Relaxed point defects in Hf4NbN5 (I4/m)

Each is one defect in a periodic cell, named by the atoms that it adds and removes. Nearby atoms may have rearranged, and its site needn't be the most stable one. Unless it was free, the lattice is the bulk crystal's, which may come from another functional.

One interstitial He atom (HeHf32N40Nb8), relaxed in r2SCAN with the lattice free:
81
Lattice="-7.1424 7.1363 -0.0003 -0.0034 -7.14 9.0364 14.3021 14.2905 -18.0698" pbc="T T T"
Hf 12.129 13.512 -15.789
N 8.524 17.142 -15.803
Hf 12.847 11.472 -13.614
Hf 9.968 12.85 -13.594
N 9.319 14.999 -13.587
N 6.442 16.486 -13.568
N 10.716 10.713 -13.457
Hf 5.117 13.621 -11.413
Hf 13.551 9.309 -11.329
N 8.519 10.006 -11.319
Hf 7.942 12.165 -11.328
N 10.013 12.926 -11.309
N 4.3 15.657 -11.301
Nb 10.717 10.701 -11.203
N 7.19 14.302 -11.192
He 4.235 12.133 -10.246
Hf 8.594 9.955 -9.065
N 7.879 12.093 -9.062
N 9.379 7.902 -9.022
Hf 11.494 8.576 -9.039
N 6.428 9.344 -9.034
Hf 5.777 11.497 -8.963
Hf 2.729 12.91 -8.977
N 4.998 13.617 -9.013
N 9.995 5.794 -6.784
Hf 5.026 6.402 -6.762
N 7.147 7.176 -6.783
Hf 9.277 7.922 -6.793
N 4.298 8.522 -6.794
Hf 6.383 9.311 -6.763
N 1.397 9.994 -6.787
N 5.817 11.456 -6.789
Hf 0.77 12.158 -6.783
Nb 3.635 10.737 -6.716
N 4.882 6.415 -4.554
Hf 5.753 4.384 -4.528
N 7.889 4.943 -4.531
Hf 2.798 5.731 -4.522
Nb 7.06 7.112 -4.462
N 2.209 7.882 -4.512
Hf 4.338 8.573 -4.54
N -0.723 9.358 -4.522
Hf 1.433 9.947 -4.526
Nb 3.467 3.401 -2.416
N -0.015 7.154 -2.364
Hf 6.388 2.156 -2.271
N 5.808 4.283 -2.296
N 2.767 5.774 -2.331
Hf -2.156 6.381 -2.262
N 1.308 2.863 -2.238
Hf 0.72 5.038 -2.218
Hf 2.124 7.904 -2.22
N -2.804 8.471 -2.236
Nb 0.064 7.109 -0.073
N 2.227 0.734 -0.022
Hf 4.32 1.455 -0.007
N -0.736 2.199 -0.003
Hf 1.432 2.809 -0.01
N 3.539 3.53 0.028
N -3.566 3.575 0.008
Hf -1.43 4.334 0.015
N 0.71 4.906 0.004
Hf -4.344 5.713 -0.007
N -2.181 6.422 0.003
Nb 0.055 0.025 0.115
Hf 2.13 0.759 2.24
Nb -3.57 3.596 2.176
Hf -6.373 4.99 2.235
N 2.854 -1.351 2.258
N -0.02 0 2.273
N -2.85 1.377 2.264
Hf -0.768 2.139 2.275
N -1.368 4.292 2.253
Nb 0.009 0.013 4.431
N -3.555 3.6 4.397
N 0.719 -2.198 4.524
N -2.201 -0.705 4.535
Hf -2.812 1.463 4.554
Hf -5.683 2.824 4.567
Hf -4.972 0.792 6.745
N -1.391 -2.838 6.76
